Relaxed structures from a DFT study of N on O's site in amorphous In-Ga-Zn oxide (In:Ga:Zn = 1:3:2)

They can include metastable forms and reference structures, such as a clean host or a free molecule. Learned potentials proposed many of the starting structures, and made any amorphous part.

A periodic cell (Ga36In12NO95Zn24, charge +1), relaxed in r2SCAN:
168
Lattice="12.808 0 0 0 12.808 0 0 0 12.808" pbc="T T T"
Zn 3.178 10.576 0.013
O 0.498 2.899 0.184
O 1.548 9.644 0.241
Ga 4.82 4.738 0.333
Ga 1.823 7.823 0.256
O 10.383 1.548 0.376
O 7.824 12.732 0.518
In 1.509 0.96 0.773
O 9.931 4.373 0.816
O 10.366 7.753 0.793
O 4.743 9.547 0.771
Ga 8.246 10.972 0.786
O 5.11 0.395 1.181
O 7.766 2.516 1.208
O 5.051 6.411 1.186
O 12.101 10.623 1.394
O 2.637 12.023 1.431
In 10.952 12.424 1.359
Ga 6.82 0.937 1.634
O 5.325 3.566 1.681
Zn 9.686 6.048 1.73
O 7.975 6.993 1.727
Ga 9.811 2.714 1.814
Ga 0.443 3.571 1.969
O 2.442 7.588 1.991
O 9.547 10.917 2.126
O 0.049 0.261 2.196
O 2.005 2.526 2.162
O 7.114 10.394 2.201
Zn 0.962 11.198 2.181
In 10.922 9.17 2.288
Ga 6.362 6.774 2.463
Ga 5.426 9.71 2.546
Ga 4.055 12.474 2.524
O 11.64 2.981 2.72
Zn 7.033 3.609 2.778
O 0.739 5.135 2.821
In 3.795 3.014 2.933
O 12.468 7.952 2.921
O 10.093 0.856 2.969
Zn 2.494 5.946 3.101
Ga 1.409 8.413 3.283
O 5.718 8.144 3.438
O 6.959 0.819 3.462
O 8.892 3.227 3.484
O 4.518 11.005 3.484
O 10.113 5.879 3.622
O 1.427 10.16 3.735
Ga 8.344 10.377 3.657
O 3.87 1.073 3.777
O 6.799 5.505 3.81
O 3.851 4.843 3.878
In 12.123 1.115 3.974
O 9.678 9.122 3.955
Ga 8.682 0.745 4.122
In 12.285 6.295 4.184
Zn 10.641 3.835 4.291
Ga 8.549 5.943 4.611
O 1.751 7.13 4.611
O 5.979 3.138 4.753
O 1.057 1.921 4.916
O 8.843 11.833 4.906
O 12.132 11.962 4.876
Ga 5.339 4.892 5.01
Zn 5.522 1.211 5.105
O 7.094 10.03 5.058
Ga 2.568 1.035 5.268
Ga 0.839 11.013 5.284
Zn 7.838 3.128 5.431
O 11.186 2.246 5.549
O 11.837 4.794 5.549
Zn 6.22 8.385 5.55
O 2.381 12.024 5.474
O 8.266 7.475 5.646
O 11.496 7.697 5.649
O 4.294 8.846 5.614
Ga 9.833 8.468 5.664
In 4.165 10.858 5.692
O 8.442 1.393 5.878
Zn 0.203 3.304 6.036
Zn 10.627 11.58 5.966
O 5.713 12.322 6.027
N 8.618 4.727 6.076
Ga 7.343 11.489 6.136
In 3.082 7.284 6.272
O 3.89 1.457 6.463
O 4.631 5.669 6.508
O 7.281 5.254 6.636
O 0.612 9.914 6.709
O 9.968 9.934 6.797
Ga 10.013 1.696 6.856
Ga 12.655 8.238 6.916
O 1.649 3.727 7.245
Zn 10.358 4.927 7.214
O 1.176 7.032 7.3
O 10.672 0.104 7.454
Ga 7.915 6.792 7.64
O 6.498 7.987 7.575
Ga 3.949 0.263 7.886
O 9.762 6.816 7.867
O 3.764 11.243 7.88
O 7.688 11.298 7.936
Zn 0.876 5.301 8.074
O 9.752 2.956 8.168
O 3.48 7.988 8.173
O 11.917 4.539 8.338
In 5.621 4.904 8.287
Ga 9.207 10.378 8.408
O 12.03 8.605 8.615
Ga 2.351 2.831 8.65
Zn 0.342 10.275 8.722
O 2.472 0.991 8.778
O 6.704 3.124 8.771
Ga 5.153 7.931 8.838
O 5.237 0.595 9.154
O 4.038 3.512 9.151
O 7.409 5.829 9.182
Zn 1.831 7.789 9.208
Ga 11.279 12.786 9.202
Ga 10.537 7.724 9.275
O 0.138 12.065 9.276
Ga 8.396 2.687 9.363
Zn 6.904 12.366 9.398
Ga 3.536 10.335 9.507
Ga 11.968 3.232 9.575
Ga 5.351 2.335 9.746
O 9.245 9.031 9.704
O 1.856 9.624 9.736
O 10.096 11.431 9.661
O 8.292 0.896 9.849
O 4.986 6.303 9.811
O 1.55 5.974 9.879
O 5.085 9.418 9.913
O 1.044 3.017 10.028
O 11.352 1.567 10.18
In 1.647 0.104 10.495
O 11.12 6.773 10.725
Zn 3.314 5.878 10.761
Ga 6.891 6.162 10.914
Zn 12.794 5.672 10.966
O 3.355 11.543 11.049
O 8.752 3.221 11.132
O 11.463 4.151 11.18
Zn 6.488 9.794 11.227
Ga 9.922 10.29 11.169
O 6.402 11.694 11.166
O 5.778 1.99 11.487
O 11.556 9.501 11.517
Zn 2.097 3.189 11.73
O 8.629 6.161 11.694
In 4.827 0.168 11.806
In 9 0.741 11.752
Ga 9.741 4.707 11.783
O 6.421 7.82 11.811
O 2.83 1.326 11.887
O 6.157 4.766 11.89
O 3.27 7.529 11.935
Zn 11.754 2.302 12.074
Ga 11.563 7.8 12.203
O 8.367 9.713 12.228
O 0.41 12.585 12.161
Zn 7.119 3.161 12.288
O 3.225 4.615 12.274
Zn 0.06 10.677 12.311
O 10.03 11.798 12.31
O 0.333 6.915 12.521
Zn 8.353 7.785 12.806
Ga 4.834 7.85 12.803

A periodic cell (Ga36In12NO95Zn24, charge +1), relaxed in HSE06:
168
Lattice="12.808 0 0 0 12.808 0 0 0 12.808" pbc="T T T"
Ga 4.834 7.845 0.014
Zn 8.347 7.788 0.007
Zn 3.177 10.574 0.018
O 0.483 2.888 0.185
O 1.552 9.641 0.245
Ga 4.823 4.742 0.346
Ga 1.818 7.822 0.266
O 10.368 1.539 0.368
O 7.814 12.709 0.512
In 1.488 0.947 0.766
O 9.92 4.364 0.819
O 10.368 7.756 0.809
O 4.743 9.54 0.784
Ga 8.248 10.958 0.793
O 5.112 0.381 1.171
O 7.75 2.501 1.195
O 5.059 6.41 1.201
O 12.093 10.615 1.403
O 2.631 12.03 1.434
In 10.944 12.412 1.365
Ga 6.82 0.921 1.625
O 5.309 3.562 1.691
Zn 9.67 6.042 1.734
O 7.968 6.994 1.734
Ga 9.802 2.704 1.806
Ga 0.425 3.558 1.966
O 2.412 7.569 1.999
O 1.987 2.515 2.146
O 9.55 10.905 2.12
O 0.034 0.254 2.184
O 7.124 10.391 2.211
Zn 0.962 11.19 2.175
In 10.928 9.165 2.294
Ga 6.364 6.773 2.481
Ga 4.054 12.47 2.515
Ga 5.435 9.713 2.551
O 11.627 2.964 2.711
Zn 7.02 3.565 2.798
O 0.708 5.12 2.826
In 3.769 2.998 2.903
O 10.095 0.839 2.96
O 12.454 7.944 2.956
Zn 2.46 5.927 3.118
Ga 1.4 8.396 3.298
O 6.96 0.838 3.449
O 5.721 8.148 3.44
O 8.882 3.177 3.486
O 4.524 11.01 3.477
O 10.093 5.852 3.626
O 1.411 10.145 3.726
Ga 8.359 10.387 3.662
O 3.861 1.075 3.759
O 6.788 5.499 3.826
O 3.822 4.801 3.873
In 12.119 1.104 3.964
O 9.704 9.147 3.964
Ga 8.682 0.781 4.113
In 12.25 6.281 4.183
Zn 10.635 3.809 4.288
Ga 8.542 5.94 4.63
O 1.774 7.128 4.62
O 5.983 3.135 4.778
O 1.053 1.901 4.897
O 8.838 11.858 4.893
O 12.142 11.966 4.873
Ga 5.307 4.871 4.991
Zn 5.508 1.206 5.097
O 7.127 10.029 5.068
Ga 2.561 1.016 5.247
Ga 0.839 11.006 5.269
O 11.188 2.226 5.538
Zn 7.826 3.134 5.473
O 11.841 4.778 5.533
O 2.385 12.007 5.456
O 8.284 7.478 5.646
Zn 6.229 8.401 5.564
O 4.3 8.866 5.623
O 11.487 7.678 5.665
Ga 9.839 8.478 5.665
In 4.17 10.867 5.69
O 8.452 1.399 5.877
Zn 0.219 3.296 6.014
Zn 10.625 11.594 5.952
O 5.719 12.31 6.002
N 8.618 4.737 6.094
Ga 7.354 11.499 6.128
In 3.099 7.295 6.266
O 3.872 1.433 6.446
O 4.651 5.666 6.496
O 7.338 5.261 6.677
O 0.604 9.909 6.688
O 9.978 9.946 6.794
Ga 10.02 1.695 6.853
Ga 12.66 8.233 6.91
O 1.64 3.719 7.25
Zn 10.362 4.934 7.223
O 1.187 7.037 7.287
O 10.683 0.109 7.454
O 6.502 7.983 7.581
Ga 7.924 6.805 7.663
Ga 3.935 0.272 7.886
O 9.76 6.822 7.893
O 3.764 11.256 7.877
O 7.712 11.323 7.925
Zn 0.881 5.306 8.071
O 9.743 2.943 8.163
O 3.494 7.979 8.157
O 11.921 4.543 8.342
In 5.627 4.917 8.289
Ga 9.232 10.414 8.402
O 12.042 8.613 8.605
Ga 2.357 2.842 8.654
Zn 0.372 10.288 8.692
O 2.483 1.005 8.804
O 6.718 3.148 8.782
Ga 5.155 7.922 8.839
O 5.256 0.613 9.106
O 4.053 3.51 9.118
O 7.384 5.86 9.201
Zn 1.841 7.798 9.182
Ga 11.306 12.8 9.196
Ga 10.549 7.75 9.274
O 0.159 12.074 9.266
Ga 8.405 2.688 9.371
Zn 6.906 12.38 9.391
Ga 3.552 10.345 9.5
Ga 12 3.253 9.586
Ga 5.358 2.337 9.72
O 9.265 9.066 9.692
O 1.877 9.634 9.711
O 10.113 11.457 9.667
O 4.968 6.297 9.803
O 8.288 0.908 9.884
O 1.547 5.995 9.878
O 5.088 9.414 9.9
O 1.066 3.059 10.032
O 11.39 1.584 10.162
In 1.661 0.088 10.5
O 11.117 6.799 10.724
Zn 3.303 5.881 10.773
Ga 6.894 6.164 10.935
Zn 12.788 5.704 10.963
O 3.367 11.548 11.048
O 8.746 3.237 11.13
O 11.457 4.168 11.18
Zn 6.482 9.799 11.22
Ga 9.923 10.3 11.165
O 6.376 11.701 11.15
O 5.753 1.991 11.465
O 11.542 9.503 11.53
O 8.634 6.165 11.705
In 4.825 0.176 11.807
In 8.993 0.716 11.768
Zn 2.101 3.179 11.751
Ga 9.733 4.704 11.79
O 6.41 7.819 11.819
O 2.819 1.312 11.899
O 6.162 4.776 11.912
O 3.27 7.523 11.962
Zn 11.73 2.319 12.07
Ga 11.55 7.805 12.211
O 8.363 9.718 12.223
O 0.428 12.565 12.152
Zn 7.106 3.152 12.272
O 3.238 4.606 12.28
Zn 0.056 10.665 12.321
O 10.03 11.795 12.319
O 0.322 6.931 12.527

A periodic cell (Ga36In12NO95Zn24, net moment 1 μB), relaxed in r2SCAN:
168
Lattice="12.808 0 0 0 12.808 0 0 0 12.808" pbc="T T T"
Ga 4.857 7.828 0.017
Zn 3.191 10.559 0.004
O 0.506 2.894 0.193
O 1.546 9.649 0.249
Ga 1.816 7.824 0.254
O 10.424 1.577 0.402
Ga 4.814 4.709 0.356
O 7.873 12.749 0.544
In 1.541 0.97 0.779
O 9.945 4.42 0.787
O 10.366 7.779 0.755
O 4.769 9.529 0.782
Ga 8.206 10.974 0.807
O 5.145 0.372 1.164
O 7.77 2.548 1.202
O 5.073 6.389 1.2
O 12.094 10.629 1.412
O 2.664 12.019 1.42
In 10.948 12.434 1.388
Ga 6.838 0.968 1.624
O 5.331 3.525 1.682
Zn 9.677 6.093 1.699
O 7.972 7.031 1.672
Ga 9.876 2.786 1.785
Ga 0.474 3.569 1.982
O 2.444 7.609 1.987
O 9.538 10.908 2.115
O 0.084 0.264 2.194
O 2.058 2.553 2.151
Zn 0.972 11.211 2.173
In 10.885 9.177 2.285
O 7.1 10.459 2.25
Ga 6.404 6.722 2.479
Ga 4.086 12.472 2.51
Ga 5.443 9.693 2.56
O 11.66 3.012 2.75
O 0.794 5.17 2.75
O 12.451 7.981 2.9
In 3.827 3.047 2.998
Zn 7.03 3.481 2.955
O 10.171 0.761 3.061
Zn 2.537 5.974 3.121
Ga 1.396 8.434 3.265
O 5.766 8.121 3.439
O 6.97 0.936 3.46
O 8.966 3.051 3.458
O 4.522 10.996 3.481
O 10.147 5.881 3.552
O 1.418 10.174 3.732
Ga 8.373 10.491 3.693
O 3.893 1.062 3.772
O 6.881 5.449 3.792
O 3.938 4.913 3.861
In 12.132 1.089 3.981
O 9.678 9.184 3.998
In 12.292 6.286 4.097
Ga 8.7 1.06 4.157
Zn 10.61 3.791 4.416
Ga 8.607 5.824 4.613
O 1.716 7.165 4.598
O 5.951 3.152 4.8
O 1.108 1.895 4.851
O 12.124 11.95 4.916
O 8.786 12.002 4.929
Zn 5.558 1.236 5.108
Ga 5.35 4.94 5.143
O 7.162 10.032 5.103
Ga 2.6 1 5.247
Ga 0.822 10.993 5.299
O 12.043 4.784 5.47
Zn 6.223 8.393 5.511
O 2.37 12.002 5.483
O 11.272 2.228 5.604
O 8.245 7.351 5.636
O 4.292 8.859 5.573
O 11.426 7.602 5.673
Ga 9.776 8.436 5.675
In 4.166 10.866 5.687
N 9.226 4.542 5.859
Zn 10.556 11.62 5.944
O 8.412 1.599 5.975
Zn 0.318 3.272 5.974
O 5.707 12.333 6.014
Zn 7.642 3.375 6.097
Ga 7.348 11.533 6.147
In 3.029 7.354 6.273
O 3.883 1.439 6.474
O 4.309 5.661 6.528
O 6.808 5.103 6.571
O 0.594 9.867 6.705
O 9.921 9.933 6.778
Ga 10.041 1.763 6.884
Ga 12.606 8.206 6.903
Zn 10.631 5.147 7.079
O 1.677 3.681 7.259
O 1.161 7.045 7.325
O 10.628 0.123 7.459
Ga 7.821 6.601 7.521
O 6.46 7.892 7.508
Ga 3.935 0.249 7.892
O 9.673 6.807 7.857
O 3.745 11.233 7.864
O 7.665 11.293 7.951
Zn 0.965 5.275 8.066
O 3.45 8.169 8.17
O 9.894 2.916 8.338
In 5.45 4.9 8.259
O 11.959 4.665 8.383
Ga 9.181 10.353 8.405
O 11.945 8.588 8.588
Ga 2.311 2.793 8.7
O 6.745 3.061 8.662
Zn 0.278 10.233 8.733
O 2.46 0.959 8.801
Ga 5.138 7.944 8.787
O 4.044 3.458 9.146
O 7.334 5.729 9.12
O 5.238 0.559 9.152
Zn 1.818 7.798 9.211
Ga 11.26 12.769 9.196
Ga 10.454 7.702 9.269
O 0.116 12.036 9.266
Ga 8.4 2.662 9.395
Zn 6.911 12.341 9.433
Ga 11.766 3.233 9.485
Ga 3.511 10.272 9.458
O 10.084 11.409 9.645
Ga 5.403 2.306 9.699
O 9.202 9.03 9.727
O 4.928 6.331 9.777
O 1.805 9.629 9.766
O 8.294 0.875 9.884
O 1.573 5.984 9.875
O 5.113 9.431 9.867
O 0.98 3.039 10.021
O 11.36 1.527 10.207
In 1.643 0.041 10.499
O 11.096 6.769 10.711
Zn 3.301 5.894 10.807
Zn 12.762 5.644 10.881
Ga 6.858 6.141 10.855
O 3.362 11.508 11.033
O 11.414 4.133 11.136
O 8.725 3.214 11.155
Zn 6.472 9.789 11.217
Ga 9.919 10.31 11.179
O 6.398 11.689 11.204
O 5.797 1.982 11.45
O 11.557 9.511 11.5
O 8.601 6.161 11.623
Zn 2.071 3.191 11.706
In 4.811 0.173 11.79
In 9.036 0.77 11.78
Ga 9.721 4.715 11.76
O 6.411 7.807 11.774
O 2.831 1.319 11.868
O 6.116 4.768 11.861
Zn 11.804 2.283 12.033
O 3.284 7.543 11.955
Ga 11.575 7.803 12.174
O 8.359 9.739 12.236
O 0.429 12.58 12.175
Zn 7.084 3.177 12.317
O 3.221 4.601 12.278
Zn 0.044 10.681 12.332
O 10.086 11.829 12.296
O 0.345 6.915 12.463
Zn 8.34 7.785 12.743

A periodic cell (Ga36In12NO95Zn24, net moment 1 μB), relaxed in HSE06:
168
Lattice="12.808 0 0 0 12.808 0 0 0 12.808" pbc="T T T"
Ga 4.857 7.825 0.032
Zn 3.189 10.563 0.006
O 0.499 2.883 0.191
Ga 1.811 7.825 0.268
O 1.551 9.648 0.261
O 10.404 1.567 0.398
Ga 4.823 4.715 0.367
O 7.858 12.724 0.551
In 1.522 0.959 0.772
O 9.936 4.421 0.782
O 10.368 7.778 0.775
O 4.769 9.524 0.792
Ga 8.216 10.958 0.818
O 5.144 0.373 1.153
O 7.759 2.534 1.179
O 5.081 6.39 1.212
O 12.086 10.624 1.423
O 2.659 12.029 1.424
In 10.94 12.424 1.403
Ga 6.835 0.964 1.618
O 5.321 3.522 1.691
Zn 9.667 6.088 1.715
O 7.964 7.025 1.679
Ga 9.856 2.789 1.768
Ga 0.461 3.558 1.975
O 2.415 7.588 2
O 2.042 2.542 2.137
O 9.542 10.895 2.12
O 0.07 0.259 2.185
Zn 0.973 11.205 2.169
In 10.891 9.173 2.292
O 7.112 10.443 2.259
Ga 6.405 6.723 2.494
Ga 4.086 12.475 2.499
Ga 5.448 9.696 2.563
O 11.651 2.993 2.721
O 0.769 5.149 2.768
O 12.434 7.97 2.933
In 3.802 3.04 2.969
Zn 7.018 3.452 2.981
O 10.171 0.744 3.067
Zn 2.512 5.955 3.15
Ga 1.383 8.416 3.277
O 6.971 0.964 3.449
O 8.963 3.042 3.445
O 5.765 8.125 3.441
O 4.53 11.006 3.47
O 10.127 5.844 3.572
O 1.398 10.158 3.726
Ga 8.38 10.481 3.699
O 3.885 1.069 3.754
O 6.868 5.444 3.804
O 3.921 4.873 3.867
In 12.125 1.083 3.972
O 9.691 9.183 3.998
In 12.271 6.276 4.107
Ga 8.701 1.065 4.154
Zn 10.626 3.779 4.383
Ga 8.589 5.802 4.635
O 1.721 7.161 4.61
O 1.098 1.881 4.841
O 5.961 3.148 4.842
O 8.78 11.997 4.918
O 12.13 11.956 4.912
Zn 5.542 1.23 5.101
Ga 5.34 4.925 5.146
O 7.184 10.021 5.115
Ga 2.589 0.986 5.226
Ga 0.818 10.988 5.285
O 12.028 4.779 5.47
Zn 6.213 8.405 5.523
O 2.37 11.989 5.459
O 11.269 2.226 5.584
O 8.265 7.34 5.645
O 4.281 8.879 5.572
O 11.421 7.593 5.689
Ga 9.779 8.438 5.673
In 4.164 10.877 5.679
N 9.184 4.535 5.907
Zn 10.556 11.627 5.936
O 8.43 1.585 5.97
Zn 0.326 3.274 5.96
O 5.713 12.315 5.987
Ga 7.355 11.53 6.143
Zn 7.607 3.346 6.165
In 3.037 7.364 6.271
O 3.864 1.412 6.455
O 4.304 5.676 6.513
O 6.796 5.125 6.585
O 0.58 9.869 6.689
O 9.932 9.935 6.775
Ga 10.053 1.761 6.874
Ga 12.608 8.206 6.904
Zn 10.635 5.148 7.088
O 1.672 3.68 7.263
O 1.169 7.055 7.317
O 10.65 0.127 7.455
Ga 7.815 6.606 7.53
O 6.457 7.896 7.511
Ga 3.923 0.253 7.889
O 9.662 6.796 7.885
O 3.738 11.243 7.856
O 7.693 11.311 7.943
Zn 0.973 5.284 8.072
O 3.458 8.178 8.154
O 9.912 2.894 8.334
In 5.443 4.929 8.252
O 11.968 4.666 8.387
Ga 9.21 10.38 8.401
O 6.794 3.059 8.63
O 11.951 8.594 8.584
Ga 2.329 2.806 8.697
Zn 0.303 10.248 8.708
O 2.48 0.976 8.828
Ga 5.135 7.946 8.787
O 5.267 0.57 9.091
O 4.08 3.454 9.095
O 7.303 5.75 9.13
Zn 1.827 7.811 9.19
Ga 11.287 12.784 9.188
Ga 10.46 7.717 9.267
O 0.14 12.049 9.256
Ga 8.433 2.654 9.398
Ga 3.521 10.284 9.449
Zn 6.921 12.353 9.427
Ga 11.817 3.246 9.498
Ga 5.437 2.304 9.643
O 9.223 9.059 9.719
O 10.11 11.427 9.651
O 4.903 6.337 9.765
O 1.821 9.642 9.751
O 8.305 0.88 9.922
O 1.571 6.008 9.879
O 5.113 9.436 9.858
O 1.014 3.081 10.019
O 11.416 1.541 10.191
In 1.657 0.032 10.504
O 11.095 6.791 10.714
Zn 3.291 5.903 10.823
Zn 12.76 5.674 10.886
Ga 6.863 6.145 10.869
O 3.374 11.52 11.031
O 8.723 3.239 11.143
O 11.415 4.147 11.137
Zn 6.465 9.8 11.215
Ga 9.921 10.316 11.176
O 6.377 11.703 11.19
O 5.786 1.988 11.404
O 11.544 9.511 11.521
O 8.606 6.172 11.622
Zn 2.081 3.18 11.724
In 4.811 0.192 11.785
In 9.018 0.741 11.809
Ga 9.718 4.721 11.756
O 6.399 7.807 11.778
O 2.825 1.307 11.881
O 6.122 4.782 11.879
Zn 11.778 2.302 12.037
O 3.282 7.54 11.984
Ga 11.562 7.807 12.185
O 8.354 9.741 12.234
O 0.448 12.561 12.167
Zn 7.077 3.171 12.29
O 3.238 4.594 12.283
Zn 0.042 10.671 12.344
O 10.074 11.819 12.316
O 0.335 6.932 12.475
Zn 8.332 7.785 12.754

A periodic cell (Ga36In12NO95Zn24, charge -1), relaxed in r2SCAN:
168
Lattice="12.808 0 0 0 12.808 0 0 0 12.808" pbc="T T T"
O 0.474 2.886 0.209
Ga 4.727 4.785 0.242
Ga 1.82 7.802 0.242
O 1.553 9.626 0.246
O 10.424 1.529 0.467
O 7.791 12.687 0.613
In 1.522 0.956 0.782
O 10.313 7.709 0.849
O 4.798 9.52 0.769
Ga 8.229 10.928 0.845
O 9.923 4.356 0.916
O 5.123 0.39 1.21
O 5.054 6.397 1.177
O 7.764 2.477 1.328
O 5.31 3.518 1.398
O 12.083 10.598 1.426
O 2.644 11.975 1.368
In 10.952 12.413 1.438
O 7.908 6.862 1.683
Ga 6.828 0.887 1.765
Ga 9.867 2.687 1.911
Zn 9.641 6.022 1.859
Ga 0.461 3.552 2.004
O 2.396 7.576 1.986
O 2.041 2.537 2.143
Zn 0.977 11.185 2.146
O 0.079 0.243 2.219
O 9.54 10.938 2.18
In 10.853 9.178 2.331
O 7.137 10.38 2.286
Ga 6.345 6.638 2.54
Ga 4.037 12.401 2.494
Ga 5.463 9.649 2.563
In 3.918 2.943 2.821
O 11.668 2.977 2.798
O 0.68 5.157 2.799
O 12.386 7.928 2.9
Zn 7.049 3.501 2.955
O 10.129 0.822 3.077
Zn 2.439 5.944 3.123
Ga 1.328 8.408 3.238
O 5.75 8.081 3.45
O 4.52 10.945 3.459
O 7.024 0.707 3.562
O 8.939 3.06 3.601
O 3.766 0.949 3.719
O 10.051 5.751 3.739
O 1.376 10.146 3.711
O 3.776 4.819 3.76
Ga 8.374 10.532 3.76
O 6.789 5.379 3.902
In 12.118 1.095 4.008
O 9.725 9.271 4.079
O 5.593 2.964 4.151
In 12.258 6.288 4.19
Ga 8.693 1.109 4.274
Zn 10.626 3.807 4.432
O 1.657 7.183 4.603
Ga 8.485 5.75 4.796
O 1.058 1.903 4.9
O 12.123 11.956 4.921
O 8.84 12.033 5.022
Zn 5.504 1.268 5.073
Ga 5.103 4.684 5.068
O 7.128 10.1 5.136
Ga 2.563 0.984 5.201
Ga 0.824 10.989 5.277
O 8.217 7.458 5.537
Zn 6.28 8.362 5.516
O 2.362 11.982 5.467
O 11.244 2.254 5.634
O 11.956 4.802 5.596
O 4.361 8.937 5.597
O 11.452 7.661 5.683
Ga 9.771 8.443 5.735
In 4.216 10.932 5.671
Zn 0.31 3.297 6.016
Zn 10.588 11.604 5.989
O 8.438 1.657 6.09
O 5.725 12.408 6.057
In 3.024 7.497 6.233
Ga 7.36 11.591 6.189
O 3.836 1.437 6.428
O 4.384 5.929 6.353
O 5.808 3.824 6.542
N 8.689 4.94 6.479
O 0.618 9.887 6.705
Zn 7.63 3.338 6.77
O 9.975 9.938 6.843
Ga 12.61 8.241 6.938
Ga 10.084 1.729 6.951
Zn 10.547 5.144 7.161
O 1.693 3.733 7.285
O 1.195 7.096 7.321
O 10.688 0.103 7.516
Ga 8.012 6.496 7.545
O 6.527 7.725 7.477
O 3.77 11.281 7.846
Ga 3.973 0.298 7.876
O 9.778 7.042 7.873
O 7.709 11.321 7.985
In 5.265 4.982 8.136
Zn 0.938 5.326 8.066
O 3.477 8.317 8.178
O 10.003 2.871 8.432
O 11.938 4.734 8.451
Ga 9.23 10.401 8.451
Ga 2.343 2.819 8.717
Ga 5.192 7.954 8.721
O 12.053 8.642 8.659
Zn 0.354 10.311 8.706
O 2.515 0.994 8.836
O 6.996 2.95 8.754
O 7.248 5.641 9.04
O 5.305 0.6 9.103
O 4.085 3.46 9.182
Zn 1.809 7.87 9.197
O 0.191 12.099 9.248
Ga 10.53 7.82 9.34
Ga 11.311 12.786 9.264
Ga 3.577 10.232 9.376
Ga 11.803 3.257 9.523
Zn 6.939 12.365 9.461
Ga 8.563 2.532 9.56
Ga 5.508 2.345 9.668
O 4.848 6.356 9.691
O 10.226 11.361 9.695
O 9.195 9.081 9.79
O 5.22 9.447 9.802
O 1.848 9.696 9.787
O 1.52 6.067 9.863
O 8.465 0.734 9.951
O 0.992 3.115 10.012
O 11.442 1.539 10.258
In 1.715 0.01 10.516
Zn 3.251 5.949 10.75
Ga 6.864 6.068 10.793
O 11.079 6.815 10.759
Zn 12.715 5.676 10.869
O 3.436 11.507 11.029
O 11.374 4.137 11.185
Zn 6.54 9.768 11.195
Ga 9.907 10.289 11.234
O 6.438 11.677 11.216
O 8.714 3.075 11.343
O 5.877 1.922 11.418
O 8.583 6.058 11.618
O 11.526 9.472 11.599
Zn 2.034 3.19 11.716
O 6.426 7.745 11.723
In 4.85 0.167 11.817
O 6.052 4.727 11.756
In 8.951 0.75 11.926
O 2.828 1.331 11.892
Ga 9.681 4.614 11.891
O 3.297 7.572 11.942
Zn 11.76 2.275 12.076
O 3.112 4.678 12.222
O 0.449 12.537 12.171
Ga 11.542 7.765 12.278
O 8.348 9.658 12.302
Zn 0.047 10.652 12.34
O 9.996 11.774 12.385
Zn 6.936 3.157 12.492
O 0.331 6.89 12.5
Zn 8.305 7.674 12.779
Ga 4.889 7.832 12.798
Zn 3.202 10.526 12.764
